Relaxed surfaces of KHoO2 (R-3m)

Miller indices refer to the conventional cell with roughly a = 3.4 Å, c = 18.6 Å. A slab's termination, or an adsorbate's site, needn't be the most stable one. Unless it was free, the lattice is the bulk crystal's, which may come from another functional.

A (10-14) slab (6 Ho, 6 K and 12 O atoms), relaxed in r2SCAN:
24
Lattice="3.4295 0 0 0 7.3469 0 0 0 28.4994" pbc="T T F"
K 1.715 2.517 7.744
O 0 4.743 7.915
Ho 1.715 6.132 8.139
O 0 0.339 8.216
O 1.715 6.326 10.288
Ho 0 0.526 10.47
K 0 4.111 10.506
O 1.715 1.98 10.707
O 0 0.577 12.771
Ho 1.715 2.069 13.005
K 1.715 5.754 12.981
O 0 3.572 13.22
O 1.715 2.174 15.279
Ho 0 3.677 15.494
K 0 7.339 15.518
O 1.715 5.169 15.728
O 0 3.766 17.792
K 1.715 1.635 17.993
Ho 1.715 5.22 18.029
O 0 6.767 18.211
O 1.715 5.407 20.284
Ho 0 6.961 20.36
O 1.715 1.003 20.584
K 0 3.229 20.755

A (0001) slab (6 Ho, 6 K and 12 O atoms), relaxed in r2SCAN:
24
Lattice="3.4295 0 0 0 5.94 0 0 0 34.1251" pbc="T T F"
K 0 0.126 8.084
O 1.715 5.029 9.679
O 0 1.917 9.808
Ho 0 3.936 10.795
Ho 1.715 0.999 10.959
O 1.715 3.011 11.992
O 0 5.9 12.053
K 0 1.995 13.985
K 1.715 4.927 13.954
O 1.715 0.992 15.913
O 0 3.958 15.919
Ho 0 0 17.063
Ho 1.715 2.97 17.063
O 0 1.982 18.206
O 1.715 4.948 18.212
K 0 3.945 20.14
K 1.715 1.013 20.171
O 0 0.04 22.072
O 1.715 2.929 22.133
Ho 1.715 4.941 23.166
Ho 0 2.004 23.33
O 0 4.023 24.317
O 1.715 0.911 24.446
K 0 5.814 26.041

A (10-17) slab (14 Ho, 14 K and 28 O atoms), relaxed in r2SCAN:
56
Lattice="6.8589 0 0 -1.7147 9.2909 0 0 0 29.4076" pbc="T T F"
K 5.144 8.794 7.644
O -0.067 7.137 8.62
O 3.498 7.138 8.622
Ho 1.715 5.729 8.917
Ho 5.146 5.627 9.03
O 0.032 4.258 9.125
O 3.399 4.271 9.137
K 1.748 2.231 9.648
K 5.102 2.194 9.664
O -0.003 0.194 10.455
O 3.433 0.199 10.573
Ho 0.011 8.025 10.696
Ho 3.42 8.018 10.701
O 1.713 6.489 10.936
O 5.147 6.468 11.015
K 0.026 4.417 11.801
K 3.405 4.421 11.807
O 1.715 2.4 12.532
O 5.144 2.406 12.517
Ho 0 0.91 12.698
Ho 3.429 0.901 12.717
O -0.011 8.693 12.89
O 3.441 8.691 12.897
K 1.709 6.661 13.71
K 5.15 6.668 13.711
O 0.006 4.615 14.54
O 3.424 4.609 14.513
Ho 1.715 3.102 14.712
Ho 5.144 3.114 14.695
O -0.006 1.602 14.868
O 3.435 1.608 14.895
K -0.005 8.839 15.697
K 3.435 8.846 15.698
O 1.703 6.816 16.51
O 5.155 6.814 16.517
Ho 0 5.306 16.71
Ho 3.43 5.315 16.69
O 1.715 3.81 16.89
O 5.144 3.816 16.876
K -0.026 1.799 17.607
K 3.454 1.795 17.601
O -0.003 9.039 18.393
O 3.431 9.018 18.472
Ho 1.724 7.489 18.707
Ho 5.133 7.482 18.712
O 3.426 6.017 18.835
O 0.003 6.022 18.952
K 1.757 4.022 19.744
K 5.111 3.986 19.76
O 3.46 1.945 20.271
O -0.032 1.958 20.283
Ho 1.713 0.589 20.377
Ho 5.144 0.487 20.49
O 1.646 8.37 20.786
O 5.212 8.37 20.788
K 0 6.713 21.763
